Relaxed structures: Fm-3m PbTe(111) on Pnma PbBr2(001)

2 cells of PbTe(111) on 1 of PbBr2(001), with [10-1] along [010]; the film is strained by +2.8% and +0.5% in the plane and −2.1% along its normal. The learned potential PET-MAD placed the film on the substrate, for up to three pairs of terminations. DFT then relaxed up to 6 Å on each side of the interface, with the rest of the substrate held and the rest of the film rigid, and the same atoms of each slab alone.

The interface (16 Br, 20 Pb and 12 Te atoms), relaxed in r2SCAN+rVV10:
48
Lattice="4.7317 0 0 0 8.0107 0 0 0 53.76" pbc="T T F"
Br 3.554 7.851 6.531
Br 1.181 2.741 7.176
Pb 1.187 6.066 7.468
Pb 3.544 1.814 8.78
Br 3.555 4.969 8.951
Br 1.183 7.788 9.734
Br 1.183 3.863 11.423
Pb 3.549 5.88 12.105
Br 3.549 1.139 12.227
Br 1.183 6.871 13.726
Pb 1.183 2.13 13.848
Br 3.549 4.148 14.53
Br 3.549 0.142 16.21
Pb 1.183 6.136 16.892
Br 1.183 2.866 17.014
Br 3.549 5.145 18.513
Pb 3.549 1.875 18.635
Br 1.183 7.869 19.322
Br 1.182 4.001 21.059
Pb 3.547 5.965 21.625
Br 3.549 1.224 21.797
Br 1.182 7.028 23.355
Pb 1.183 2.108 23.517
Br 3.549 4.119 24.026
Pb 1.184 5.283 26.029
Te 1.184 2.416 27.103
Te 3.55 6.633 27.435
Pb 3.55 3.728 28.924
Pb 1.184 7.856 29.305
Te 1.183 5.124 30.943
Te 3.55 1.165 31.018
Pb 1.184 2.437 32.803
Pb 3.55 6.443 32.803
Te 3.55 3.772 34.641
Te 1.184 7.778 34.641
Pb 3.55 1.102 36.48
Pb 1.184 5.107 36.48
Te 1.184 2.437 38.319
Te 3.55 6.443 38.319
Pb 3.55 3.772 40.157
Pb 1.184 7.778 40.157
Te 3.55 1.102 41.996
Te 1.184 5.107 41.996
Pb 3.551 6.462 43.693
Pb 1.19 2.486 44.008
Te 3.551 3.683 45.73
Te 1.183 7.757 45.73
Pb 3.544 1.109 47.176

The strained slab of Fm-3m PbTe(111) alone (12 Pb and 12 Te atoms), relaxed in r2SCAN+rVV10:
24
Lattice="4.7317 0 0 0 8.0107 0 0 0 34.56" pbc="T T F"
Pb 1.182 5.129 6.668
Te 3.548 6.544 8.039
Te 1.183 2.546 8.078
Pb 3.55 3.787 9.781
Pb 1.183 7.816 10.079
Te 3.549 1.156 11.761
Te 1.183 5.187 11.786
Pb 1.184 2.456 13.614
Pb 3.549 6.461 13.614
Te 3.549 3.791 15.453
Te 1.184 7.796 15.453
Pb 3.549 1.121 17.291
Pb 1.184 5.126 17.291
Te 1.184 2.456 19.13
Te 3.549 6.461 19.13
Pb 3.549 3.791 20.969
Pb 1.184 7.796 20.969
Te 3.549 1.121 22.808
Te 1.184 5.126 22.808
Pb 3.551 6.481 24.505
Pb 1.19 2.505 24.819
Te 3.551 3.701 26.541
Te 1.182 7.776 26.542
Pb 3.544 1.128 27.988
